Relaxed structures from a DFT study of a regular Si-O bond near the interface of HfO2/SiO2 on Si0.75Ge0.25(001) strained to Si

They can include metastable forms and reference structures, such as a clean host or a free molecule. Learned potentials proposed many of the starting structures, and made any amorphous part.

A reaction's end (Ge22H7Hf33NO130Si100), relaxed in r2SCAN:
293
Lattice="10.8885 0 0 0 10.8885 0 1.0626 -0.3853 38.1647" pbc="T T T"
O 2.802 2.813 0.075
O 8.266 8.184 0.112
Si 4.017 3.9 0.22
Si 9.443 9.308 0.192
Si 1.562 1.787 0.33
Si 1.962 7.094 0.297
Si 4.021 9.432 0.267
Si 7.171 7.02 0.392
Si 7.471 1.843 0.489
Si 9.105 3.617 0.48
Ge 2.789 0.1 1.54
Si 0.202 8.177 1.496
Si 8.483 0.093 1.63
Si 5.64 2.815 1.604
Si 3.039 5.549 1.636
Ge 5.545 8.223 1.608
Ge 8.266 5.436 1.73
Ge 10.917 2.8 1.755
Si 4.249 1.425 2.933
Ge 6.97 9.663 2.949
Ge 1.512 4.263 2.987
Si 9.761 6.842 2.96
Si 1.472 9.571 2.963
Si 6.871 4.143 3.127
Si 4.294 6.86 3.103
Si 9.724 1.345 3.169
Ge 2.883 2.788 4.347
Ge 8.348 8.217 4.335
Si 5.567 0.09 4.359
Si 8.299 2.766 4.418
Si 0.155 5.56 4.425
Si 2.864 8.252 4.359
Si 0.211 0.007 4.464
Si 5.605 5.528 4.507
Si 6.922 1.422 5.738
Si 1.514 6.911 5.744
Si 1.535 1.427 5.795
Si 4.205 4.162 5.772
Si 9.682 4.155 5.769
Si 6.987 6.896 5.815
Si 4.232 9.607 5.755
Si 9.681 9.58 5.763
Ge 8.299 0.068 7.129
Ge 5.557 2.771 7.128
Ge 2.85 5.538 7.148
Si 2.912 0.102 7.152
Si 11.043 2.796 7.151
Si 8.355 5.538 7.155
Ge 11.005 8.204 7.152
Si 5.598 8.26 7.157
Si 9.669 1.448 8.517
Si 1.484 4.172 8.542
Ge 6.937 4.188 8.513
Si 4.249 6.884 8.53
Ge 1.496 9.634 8.514
Si 4.231 1.435 8.574
Si 9.664 6.86 8.591
Si 6.945 9.607 8.554
Si 5.627 0.105 9.93
Si 10.97 0.072 9.886
Ge 8.3 2.799 9.938
Si 2.889 2.859 9.891
Si 5.565 5.525 9.918
Ge 2.868 8.23 9.925
Si 8.296 8.249 9.927
Si 11.034 5.512 9.95
Si 1.475 1.472 11.113
Si 4.276 9.616 11.236
Si 9.642 4.196 11.308
Si 1.481 6.876 11.336
Si 6.922 6.875 11.256
Si 9.63 9.619 11.325
Si 6.934 1.46 11.376
Si 4.24 4.19 11.35
Ge 2.875 0.166 12.465
Ge 11 2.727 12.561
Si 8.259 0.068 12.732
Si 2.89 5.582 12.709
Ge 8.289 5.591 12.719
Ge 5.562 8.213 12.661
Si 10.992 8.243 12.687
Si 5.604 2.848 12.775
Si 1.566 9.66 13.847
Ge 1.475 4.15 13.938
Si 4.195 1.409 14.011
Si 9.695 1.368 14.059
Si 6.943 4.231 14.199
Si 4.167 6.95 14.174
Si 9.615 7.01 14.162
Ge 6.939 9.543 14.158
Si 2.576 2.535 15.23
Si 0.483 0.215 15.309
Si 8.659 3.033 15.324
Si 10.811 5.323 15.252
Si 3.196 8.828 15.289
Si 4.981 10.473 15.26
Si 5.811 5.916 15.499
O 1.499 1.415 15.772
O 9.74 4.177 15.827
Si 8.137 8.094 15.798
O 6.839 7.094 15.98
H 0.709 5.891 16.369
O 3.147 3.233 16.584
H 5.256 -0.002 16.675
O 8.184 2.19 16.663
O 11.116 10.252 16.727
H 7.401 10.555 16.692
O 2.441 8.698 16.777
O 5.159 5.405 16.91
N 7.956 9.767 17.016
O 9.03 7.6 17.132
H 8.912 10.102 17.149
Si 1.251 9.358 17.672
H 7.606 9.51 17.94
Si 2.717 3.269 18.138
O 6.591 3.575 18.124
Si 7.932 2.676 18.189
O 1.185 3.809 18.279
Si 5.388 4.643 18.302
O 10.274 5.754 18.378
Si 9.908 7.311 18.429
O 11.248 8.219 18.393
O 9.341 3.323 18.7
O 2.83 1.793 18.765
O 3.928 4.131 18.813
O 1.935 10.233 18.848
Si 10.653 4.292 18.919
O 7.489 1.418 19.096
O 5.973 5.583 19.488
Si 2.129 0.702 19.709
O 9.072 7.637 19.823
O 0.652 1.291 20.093
O 6.771 9.986 20.119
Si 7.605 0.487 20.409
O 10.871 4.466 20.499
O 9.211 0.225 20.567
Si 6.432 5.143 20.983
O 2.981 0.477 21.058
Si 10.459 0.99 21.234
O 7.881 4.478 21.224
Si 9.249 7.912 21.414
Hf 6.056 8.735 21.478
O 5.335 4.102 21.611
O 6.436 6.603 21.71
O 7.14 1.134 21.802
O 3.294 5.691 21.834
O 10.404 8.894 21.768
Hf 9.745 4.381 22.04
O 4.204 8.162 22.04
O 10.045 2.331 22.119
O 7.908 8.505 22.231
O 2.897 3.073 22.33
O 9.374 6.506 22.272
O 1.6 7.641 22.309
Si 3.932 4.298 22.361
O 11.111 0.218 22.503
Si 3.062 7.124 22.532
O 5.464 10.201 22.735
Hf 3.176 0.977 22.964
O 11.323 4.759 23.339
Hf 0.742 9.172 23.294
Hf 7.622 6.581 23.526
O 2.636 9.887 23.46
Hf 6.624 0.792 23.701
O 4.946 1.89 23.737
O 1.622 1.763 23.91
O 3.877 4.531 24.021
O 6.505 4.95 23.993
Hf 10.47 1.475 24.14
O 8.892 4.805 24.145
O 8.438 1.922 24.188
O 3.391 7.146 24.209
O 5.921 7.561 24.223
Hf 4.483 9.134 24.292
Hf 1.879 3.775 24.353
O 11.507 7.767 24.826
Hf 10.466 5.979 24.917
O 10.665 10.532 24.901
O 8.772 7.407 24.967
O 6.245 10.103 25.061
O 3.738 0.295 25.217
Hf 7.53 3.548 25.194
Hf 5.07 5.865 25.154
O 11.027 3.016 25.432
O 6.606 1.618 25.716
O 1.414 5.424 25.651
Hf 4.568 2.147 25.881
O 2.746 2.958 26.077
O 5.614 3.958 26.103
Hf 2.192 7.267 26.183
O 3.744 8.728 26.19
O 6.73 6.221 26.49
O 3.794 5.977 26.679
O 8.62 9.724 26.692
O 9.819 5.947 26.788
Hf 6.839 10.601 26.931
O 1.471 0.725 27.011
Hf 8.323 7.543 26.959
O 1.307 9.071 27.032
Hf 10.541 10.366 26.961
O 8.02 3.712 27.082
Hf 3.039 10.429 27.063
O 9.938 1.4 27.197
Hf 0.961 2.665 27.333
O 4.708 0.848 27.515
O 6.507 8.773 27.723
Hf 6.534 4.875 28.067
O 1.976 6.862 28.239
O 9.999 7.91 28.181
O 7.282 1.089 28.364
O 10.41 3.865 28.372
Hf 8.898 2.446 28.547
O 2.259 3.748 28.489
O 4.923 3.637 28.627
Hf 3.406 5.423 28.666
O 8.047 6.135 28.718
Hf 9.978 5.808 28.922
O 5.248 6.349 29.02
O 2.791 9.684 29.026
O 10.639 10.291 29.041
Hf 0.86 8.469 29.143
Hf 5.611 1.841 29.373
O 0.936 1.823 29.507
O 7.317 3.426 29.568
Hf 5.772 8.295 29.554
O 5.421 10.455 29.829
O 3.738 1.475 30.058
O 11.089 6.899 30.276
O 9.295 1.844 30.443
Hf 2.361 2.931 30.371
O 2.912 5.077 30.547
O 7.393 8.182 30.523
Hf 3.614 10.331 30.684
Hf 10.91 0.45 30.753
O 9.546 4.639 30.888
O 4.405 8.438 31.049
O 0.938 9.326 31.05
O 5.855 2.476 31.401
Hf 7.937 3.213 31.56
O 1.954 0.829 31.761
O 1.054 3.655 31.816
Si 10.578 4.477 32.113
Si 7.716 8.37 32.095
O 3.5 3.346 32.235
O 7.07 4.899 32.219
Hf 11.169 7.838 32.305
O 9.885 0.057 32.442
O 2.393 7.182 32.421
O 9.175 7.802 32.355
O 7.469 9.915 32.479
Hf 2.516 5.154 32.626
Si 4.835 2.573 32.675
O 7.807 1.67 32.783
O 11.236 5.783 32.784
O 6.497 7.558 32.9
O 3.215 9.811 32.862
O 4.268 1.088 33.048
Si 8.411 0.213 33.087
O 4.718 5.913 33.093
Hf 4.054 7.923 33.121
Si 2.753 0.45 33.154
O 9.738 3.567 33.204
Si 6.368 5.906 33.236
O 5.438 3.306 34.001
O 11.189 8.712 34.082
O 1.918 0.763 34.462
O 2.43 5.173 34.586
O 7.176 5.812 34.648
O 8.252 0.046 34.711
Si 9.96 3.421 34.869
O 3.409 7.584 34.973
O 11.489 2.872 35.194
O 8.764 2.496 35.403
O 9.625 4.904 35.405
O 9.245 7.459 35.38
O 3.471 2.533 35.469
Si 5.097 2.79 35.53
Si 10.741 8.133 35.514
Si 1.938 1.953 35.577
Si 8.476 6.05 35.606
Si 2.422 6.431 35.602
Si 7.784 1.228 35.71
O 6.172 1.554 35.662
O 11.804 6.968 35.871
O 5.424 3.795 36.773
O 10.794 9.214 36.755
O 1.831 1.277 37.042
O 2.821 5.869 37.077
O 7.856 5.987 37.104
O 8.1 0.779 37.218
H 5.727 9.623 37.221
H 10.665 3.663 37.324
O 3.962 7.954 37.959

A reaction's end (Ge22H7Hf33NO130Si100), relaxed in r2SCAN:
293
Lattice="10.8885 0 0 0 10.8885 0 1.0626 -0.3853 38.1647" pbc="T T T"
O 2.763 2.845 0.072
O 8.222 8.217 0.101
Si 3.984 3.926 0.21
Si 9.408 9.331 0.177
Si 3.972 9.456 0.23
Si 1.53 1.811 0.324
Si 1.922 7.114 0.29
Si 7.136 7.043 0.374
Si 7.439 1.866 0.477
Si 9.067 3.642 0.456
Ge 2.753 0.121 1.515
Si 0.161 8.199 1.475
Si 8.45 0.119 1.612
Si 5.604 2.838 1.582
Si 3.006 5.576 1.623
Ge 5.497 8.248 1.569
Ge 10.875 2.827 1.733
Ge 8.228 5.459 1.706
Si 4.206 1.452 2.901
Si 9.715 6.869 2.931
Si 1.428 9.598 2.933
Ge 6.917 9.694 2.905
Ge 1.465 4.295 2.955
Si 9.682 1.376 3.147
Si 6.828 4.17 3.099
Si 4.254 6.894 3.077
Si 5.519 0.117 4.322
Ge 2.834 2.817 4.303
Ge 8.29 8.246 4.284
Si 2.816 8.281 4.327
Si 0.167 0.034 4.431
Si 8.252 2.794 4.388
Si 10.995 5.589 4.391
Si 5.56 5.556 4.473
Si 6.869 1.449 5.698
Si 1.487 1.462 5.75
Si 4.151 4.19 5.724
Si 9.632 4.188 5.73
Si 1.46 6.943 5.706
Si 4.181 9.64 5.715
Si 9.617 9.608 5.707
Si 6.939 6.931 5.768
Si 2.858 0.138 7.102
Ge 8.244 0.093 7.08
Ge 5.497 2.799 7.078
Si 10.993 2.828 7.102
Ge 2.794 5.562 7.097
Si 8.301 5.575 7.105
Ge 10.932 8.234 7.094
Si 5.544 8.288 7.106
Ge 6.87 4.232 8.446
Ge 1.41 9.683 8.434
Si 4.171 1.469 8.527
Si 9.61 1.484 8.453
Si 1.429 4.203 8.497
Si 4.188 6.915 8.466
Si 9.604 6.892 8.544
Si 6.886 9.635 8.502
Si 10.909 0.123 9.829
Si 2.828 2.891 9.849
Ge 2.773 8.265 9.813
Si 5.564 0.131 9.868
Ge 8.242 2.846 9.852
Si 10.976 5.544 9.898
Si 5.495 5.554 9.857
Si 8.231 8.276 9.877
Si 1.409 1.514 11.076
Si 4.157 9.643 11.119
Si 9.584 4.218 11.24
Si 6.849 6.893 11.194
Si 6.874 1.518 11.277
Si 4.175 4.227 11.303
Si 1.43 6.92 11.261
Si 9.572 9.661 11.25
Ge 2.809 0.187 12.407
Ge 10.938 2.774 12.528
Ge 5.389 8.207 12.519
Si 8.211 0.152 12.62
Ge 8.212 5.582 12.644
Si 10.956 8.301 12.601
Si 5.547 2.87 12.704
Si 2.823 5.633 12.654
Si 1.512 9.696 13.814
Si 4.12 1.455 13.937
Ge 1.393 4.241 13.903
Ge 6.687 9.699 13.859
Si 9.638 1.399 14.013
Si 9.563 7.038 14.012
Si 6.888 4.211 14.147
Si 4.098 6.966 14.15
Si 2.536 2.623 15.16
Si 10.708 5.4 15.223
Si 7.93 8.269 15.192
Si 4.895 10.534 15.221
Si 0.447 0.288 15.26
Si 8.615 3.044 15.303
Si 3.13 8.852 15.268
Si 5.795 5.913 15.426
O 1.44 1.52 15.676
O 6.857 7.122 15.697
O 9.659 4.235 15.762
H 0.559 5.987 16.357
O 3.183 3.244 16.518
N 8.352 9.329 16.49
H 7.923 10.245 16.484
H 5.331 0.022 16.599
O 8.249 2.195 16.664
O 11.156 10.386 16.704
O 2.364 8.703 16.75
H 9.299 9.409 16.833
O 5.296 5.459 16.917
O 8.72 6.975 17.626
H 8.103 7.722 17.577
Si 1.188 9.404 17.64
Si 2.834 3.199 18.096
O 6.711 3.589 18.132
Si 8.053 2.691 18.198
O 11.026 8.333 18.24
O 1.315 3.72 18.328
Si 5.503 4.645 18.291
O 9.455 3.405 18.644
O 10.711 5.793 18.578
Si 9.953 7.192 18.639
O 2.931 1.693 18.663
O 4.056 4.052 18.752
O 1.892 10.188 18.87
Si 10.821 4.246 18.995
O 7.662 1.452 19.151
O 6.024 5.571 19.517
Si 2.194 0.679 19.675
O 0.753 1.34 20.098
O 9.257 7.558 20.07
O 6.903 9.982 20.183
Si 7.739 0.481 20.443
O 9.344 0.211 20.638
O 10.948 4.313 20.591
O 3.075 0.462 21.007
Si 6.485 5.125 21.011
Si 10.599 0.991 21.27
O 7.946 4.476 21.256
Hf 6.133 8.712 21.487
O 5.376 4.092 21.629
Si 9.321 7.893 21.633
O 7.242 1.134 21.829
O 6.498 6.573 21.754
O 3.32 5.68 21.856
O 10.375 8.968 22.017
Hf 9.788 4.34 22.107
O 4.277 8.133 22.054
O 10.117 2.29 22.19
O 2.932 3.054 22.294
O 1.656 7.673 22.312
Si 3.959 4.28 22.362
O 7.928 8.449 22.355
O 11.359 0.253 22.503
O 9.477 6.481 22.465
Si 3.11 7.123 22.547
O 5.563 10.155 22.753
Hf 3.19 0.982 22.92
O 11.365 4.736 23.388
Hf 0.852 9.191 23.381
O 2.759 9.889 23.468
Hf 7.633 6.537 23.603
Hf 6.676 0.77 23.704
O 4.963 1.828 23.728
O 1.712 1.782 23.985
O 3.911 4.489 24.03
O 6.528 4.894 24.032
Hf 10.547 1.475 24.176
O 8.502 1.884 24.243
O 8.924 4.755 24.213
O 3.423 7.125 24.226
O 5.947 7.513 24.291
Hf 4.55 9.118 24.326
Hf 1.925 3.781 24.414
Hf 10.491 5.981 24.933
O 11.562 7.76 24.866
O 10.741 10.526 24.92
O 8.798 7.389 25.021
O 6.296 10.081 25.083
Hf 7.565 3.508 25.239
Hf 5.09 5.819 25.191
O 3.781 0.265 25.287
O 11.068 2.995 25.476
O 6.627 1.596 25.722
O 1.436 5.416 25.691
Hf 4.586 2.111 25.885
O 2.787 2.962 26.138
O 5.641 3.925 26.151
Hf 2.23 7.252 26.224
O 3.779 8.705 26.22
O 6.76 6.194 26.518
O 3.819 5.947 26.711
O 8.663 9.711 26.713
O 9.856 5.934 26.815
Hf 6.889 10.59 26.947
O 1.51 0.709 27.049
Hf 8.351 7.524 26.998
Hf 10.581 10.353 26.99
O 8.049 3.692 27.123
O 1.344 9.057 27.067
Hf 3.079 10.411 27.101
O 9.969 1.381 27.226
Hf 0.995 2.647 27.374
O 4.739 0.859 27.555
O 6.538 8.769 27.744
Hf 6.559 4.859 28.098
O 10.029 7.896 28.212
O 2.013 6.852 28.276
O 7.31 1.075 28.386
O 10.438 3.846 28.4
O 2.275 3.741 28.532
Hf 8.929 2.427 28.576
O 4.939 3.648 28.683
Hf 3.442 5.405 28.705
O 8.076 6.116 28.745
Hf 10.008 5.788 28.941
O 5.276 6.348 29.045
O 2.818 9.664 29.068
O 10.665 10.278 29.063
Hf 0.888 8.452 29.172
Hf 5.629 1.832 29.386
O 0.953 1.805 29.532
O 7.336 3.401 29.591
Hf 5.788 8.292 29.571
O 5.446 10.449 29.855
O 3.757 1.465 30.083
O 11.116 6.878 30.302
Hf 2.376 2.915 30.4
O 9.315 1.829 30.476
O 7.412 8.171 30.533
O 2.932 5.067 30.582
Hf 3.644 10.327 30.714
Hf 10.925 0.433 30.78
O 9.554 4.628 30.899
O 4.428 8.431 31.076
O 0.939 9.312 31.077
O 5.863 2.466 31.419
Hf 7.945 3.198 31.579
O 1.966 0.816 31.78
O 1.058 3.642 31.836
Si 10.582 4.465 32.124
Si 7.724 8.353 32.108
O 7.069 4.888 32.218
O 3.498 3.327 32.263
Hf 11.173 7.82 32.318
O 2.396 7.171 32.438
O 9.179 7.778 32.373
O 9.891 0.043 32.466
O 7.476 9.897 32.494
Hf 2.517 5.142 32.644
Si 4.841 2.559 32.687
O 7.807 1.653 32.8
O 11.238 5.767 32.807
O 6.498 7.542 32.905
O 3.224 9.798 32.885
Si 8.414 0.197 33.1
O 4.278 1.073 33.067
O 4.716 5.898 33.106
Hf 4.059 7.91 33.134
Si 2.761 0.437 33.172
O 9.728 3.558 33.208
Si 6.366 5.891 33.235
O 5.441 3.304 34.008
O 11.19 8.714 34.086
O 1.914 0.754 34.472
O 2.423 5.164 34.605
O 7.173 5.797 34.647
O 8.242 0.035 34.725
Si 9.947 3.416 34.872
O 3.407 7.575 34.988
O 11.477 2.868 35.19
O 8.75 2.494 35.408
O 9.618 4.9 35.407
O 9.239 7.457 35.377
O 3.46 2.531 35.469
Si 5.085 2.792 35.531
Si 10.733 8.136 35.512
Si 1.926 1.954 35.573
Si 8.47 6.048 35.599
Si 2.411 6.428 35.609
Si 7.767 1.225 35.709
O 6.155 1.554 35.672
O 11.795 6.975 35.881
O 10.771 9.228 36.744
O 5.404 3.807 36.767
O 1.806 1.285 37.039
O 2.797 5.863 37.086
O 7.838 5.994 37.093
O 8.077 0.777 37.218
H 5.67 9.643 37.179
H 10.637 3.687 37.305
O 3.903 7.981 37.939

A reaction's end (Ge22H7Hf33NO130Si100), relaxed in r2SCAN:
293
Lattice="10.8885 0 0 0 10.8885 0 1.0626 -0.3853 38.1647" pbc="T T T"
O 2.85 2.77 0.085
O 8.32 8.139 0.131
Si 4.057 3.867 0.22
Si 9.485 9.275 0.196
Si 1.602 1.752 0.327
Si 2.009 7.063 0.29
Si 4.08 9.395 0.277
Si 7.213 6.984 0.399
Si 7.512 1.806 0.485
Si 9.153 3.577 0.483
Ge 2.837 0.062 1.54
Si 0.254 8.144 1.496
Si 8.527 0.057 1.632
Si 5.687 2.78 1.606
Si 3.082 5.512 1.635
Ge 5.598 8.186 1.627
Ge 8.313 5.394 1.731
Ge 0.076 2.76 1.764
Si 4.305 1.381 2.935
Ge 1.568 4.217 2.992
Si 9.819 6.796 2.958
Si 1.53 9.527 2.967
Ge 7.031 9.62 2.965
Si 6.926 4.096 3.132
Si 4.346 6.812 3.107
Si 9.777 1.298 3.173
Ge 8.414 8.166 4.343
Si 5.625 0.047 4.369
Ge 2.943 2.743 4.353
Si 8.357 2.719 4.425
Si 0.213 5.513 4.43
Si 2.923 8.205 4.366
Si 0.27 -0.04 4.466
Si 5.662 5.479 4.511
Si 1.601 1.374 5.799
Si 6.987 1.373 5.751
Si 4.269 4.111 5.781
Si 9.746 4.102 5.775
Si 7.053 6.838 5.819
Si 1.578 6.859 5.752
Si 9.752 9.525 5.771
Si 4.297 9.554 5.764
Ge 8.368 0.009 7.134
Ge 5.624 2.724 7.14
Si 2.979 0.05 7.161
Si 0.222 2.739 7.155
Ge 2.917 5.487 7.159
Si 8.422 5.479 7.166
Si 5.669 8.202 7.162
Ge 11.081 8.154 7.166
Si 9.749 1.377 8.522
Si 1.555 4.11 8.547
Ge 7.012 4.127 8.535
Si 4.329 6.826 8.542
Ge 1.582 9.574 8.536
Si 4.306 1.378 8.582
Si 9.736 6.805 8.595
Si 7.021 9.542 8.561
Si 5.703 0.037 9.931
Si 11.051 0.008 9.906
Ge 8.371 2.708 9.944
Si 2.963 2.799 9.899
Si 5.646 5.475 9.941
Si 11.106 5.454 9.948
Si 8.373 8.187 9.941
Ge 2.974 8.183 9.951
Si 1.568 1.4 11.129
Si 9.712 4.119 11.284
Si 1.574 6.814 11.323
Si 6.999 6.831 11.289
Si 9.709 9.549 11.348
Si 4.385 9.569 11.285
Si 7.014 1.353 11.395
Si 4.325 4.119 11.355
Ge 2.971 0.111 12.51
Ge 11.072 2.664 12.539
Si 2.99 5.54 12.697
Ge 8.342 5.474 12.701
Ge 5.695 8.197 12.745
Si 11.107 8.184 12.68
Si 8.351 -0.017 12.791
Si 5.677 2.741 12.768
Ge 1.578 4.078 13.878
Si 1.656 9.599 13.877
Si 4.301 1.337 14.077
Si 9.785 1.322 14.057
Si 9.757 6.848 14.078
Si 6.997 4.104 14.184
Si 4.25 6.915 14.18
Ge 7.052 9.529 14.344
Si 2.655 2.512 15.228
Si 10.937 5.213 15.232
Si 0.56 0.186 15.298
Si 8.735 2.961 15.328
Si 3.271 8.771 15.35
Si 5.069 10.419 15.397
Si 5.849 5.773 15.457
Si 8.271 7.841 15.623
O 1.582 1.386 15.738
O 9.838 4.101 15.797
O 7.065 6.776 15.904
H 0.824 5.821 16.333
O 3.076 3.313 16.576
O 8.232 2.165 16.667
O 11.212 10.262 16.713
H 5.303 -0.049 16.812
O 2.501 8.653 16.837
O 5.11 5.462 16.886
O 8.921 8.09 17.116
Si 1.292 9.376 17.681
O 6.492 3.554 17.932
Si 7.881 2.734 18.144
Si 2.603 3.377 18.122
O 10.071 5.929 18.148
O 1.086 3.983 18.244
Si 5.334 4.63 18.25
Si 9.805 7.512 18.362
O 11.237 8.269 18.387
O 9.235 3.505 18.632
H 5.466 8.138 18.641
O 2.699 1.897 18.737
O 3.846 4.213 18.783
Si 10.519 4.509 18.814
O 2.016 10.257 18.838
O 7.448 1.581 19.157
H 4.139 8.931 19.177
O 5.979 5.518 19.44
N 4.828 8.22 19.428
H 4.336 7.334 19.5
Si 2.088 0.759 19.694
O 9.006 7.746 19.775
O 0.585 1.271 20.046
O 6.684 10.157 20.15
Si 7.545 0.608 20.436
O 10.725 4.749 20.385
O 9.141 0.302 20.587
O 2.952 0.553 21.032
Si 6.373 5.159 20.98
Si 10.408 1.049 21.22
O 7.821 4.515 21.252
Si 9.155 7.995 21.38
Hf 5.911 8.801 21.362
O 5.259 4.124 21.582
O 6.319 6.634 21.667
O 7.097 1.27 21.828
O 3.264 5.765 21.824
O 10.32 8.956 21.768
Hf 9.712 4.473 22.001
O 10.054 2.43 22.065
O 7.783 8.547 22.146
O 9.291 6.581 22.225
O 4.133 8.237 22.202
O 2.826 3.133 22.315
O 1.534 7.687 22.314
Si 3.871 4.348 22.351
O 11.048 0.28 22.494
Si 2.985 7.16 22.588
O 5.315 10.325 22.7
Hf 3.153 1.006 22.962
O 11.291 4.824 23.308
Hf 0.664 9.226 23.296
Hf 7.542 6.639 23.476
O 2.542 9.954 23.472
Hf 6.546 0.842 23.681
O 4.884 1.975 23.749
O 1.59 1.801 23.905
O 3.824 4.582 24.007
O 6.458 4.995 23.977
Hf 10.428 1.529 24.122
O 8.85 4.852 24.097
O 8.407 1.971 24.174
O 5.861 7.583 24.246
Hf 1.832 3.813 24.338
O 3.303 7.154 24.251
Hf 4.441 9.171 24.259
O 11.441 7.812 24.826
Hf 10.409 6.02 24.898
O 8.703 7.434 24.94
O 10.616 10.584 24.889
O 6.227 10.12 25.015
O 3.72 0.33 25.209
Hf 7.497 3.591 25.165
Hf 5.025 5.896 25.159
O 10.985 3.063 25.417
O 1.354 5.461 25.644
O 6.565 1.647 25.697
Hf 4.529 2.188 25.885
O 2.704 3.002 26.066
O 5.58 3.992 26.09
Hf 2.141 7.298 26.173
O 3.696 8.761 26.173
O 6.687 6.246 26.498
O 3.745 6 26.682
O 8.59 9.747 26.678
O 9.758 5.974 26.768
Hf 6.806 -0.263 26.89
Hf 8.279 7.565 26.939
Hf 10.509 10.4 26.945
O 1.443 0.757 26.997
O 1.264 9.1 27.028
Hf 3.01 10.454 27.049
O 7.983 3.731 27.063
O 9.915 1.433 27.186
Hf 0.928 2.698 27.316
O 4.68 0.866 27.51
O 6.471 8.803 27.707
Hf 6.498 4.89 28.057
O 1.936 6.887 28.241
O 9.96 7.921 28.177
O 7.254 1.104 28.338
O 10.375 3.892 28.359
Hf 8.863 2.469 28.529
O 2.226 3.774 28.485
O 4.892 3.64 28.612
Hf 3.367 5.454 28.658
O 8.008 6.148 28.719
Hf 9.939 5.834 28.909
O 5.214 6.366 29.015
O 2.761 9.703 29.015
O 10.604 10.314 29.03
Hf 0.82 8.491 29.132
Hf 5.587 1.847 29.358
O 0.914 1.845 29.505
Hf 5.754 8.311 29.541
O 7.287 3.439 29.56
O 5.396 10.466 29.824
O 3.716 1.484 30.055
O 11.051 6.918 30.274
O 9.265 1.856 30.428
Hf 2.347 2.947 30.36
O 2.895 5.089 30.547
O 7.372 8.196 30.519
Hf 10.887 0.47 30.739
Hf 3.588 10.34 30.672
O 9.526 4.642 30.895
O 4.388 8.447 31.041
O 0.914 9.341 31.041
O 5.841 2.479 31.395
Hf 7.917 3.218 31.547
O 1.937 0.836 31.76
O 1.043 3.664 31.813
Si 10.565 4.481 32.112
Si 7.7 8.387 32.089
O 3.49 3.356 32.233
O 7.063 4.905 32.226
Hf 11.153 7.846 32.291
O 9.872 0.071 32.434
O 2.38 7.189 32.416
O 9.16 7.825 32.358
O 7.45 9.932 32.471
Hf 2.5 5.16 32.617
Si 4.823 2.577 32.67
O 7.798 1.686 32.79
O 11.221 5.791 32.78
O 6.488 7.569 32.901
O 3.201 9.815 32.856
O 4.253 1.095 33.048
Si 8.399 0.225 33.078
Si 2.74 0.454 33.146
O 4.714 5.921 33.096
Hf 4.043 7.929 33.108
O 9.745 3.564 33.213
Si 6.364 5.917 33.238
O 5.435 3.299 34.001
O 11.192 8.701 34.084
O 1.917 0.762 34.466
O 2.427 5.169 34.582
O 8.256 0.043 34.704
O 7.178 5.822 34.652
Si 9.969 3.416 34.872
O 3.407 7.586 34.97
O 11.497 2.867 35.211
O 8.779 2.488 35.418
O 9.63 4.896 35.416
O 9.253 7.453 35.395
O 3.48 2.528 35.484
Si 5.107 2.781 35.527
Si 10.753 8.121 35.515
Si 1.948 1.947 35.582
Si 8.482 6.044 35.607
Si 2.431 6.426 35.596
Si 7.797 1.22 35.71
O 6.184 1.547 35.669
O 11.813 6.957 35.885
O 5.445 3.779 36.777
O 10.813 9.2 36.763
O 1.855 1.261 37.049
O 2.846 5.856 37.068
O 7.87 5.972 37.113
O 8.12 0.756 37.217
H 5.796 9.584 37.237
H 10.719 3.633 37.334
O 4.028 7.912 37.968
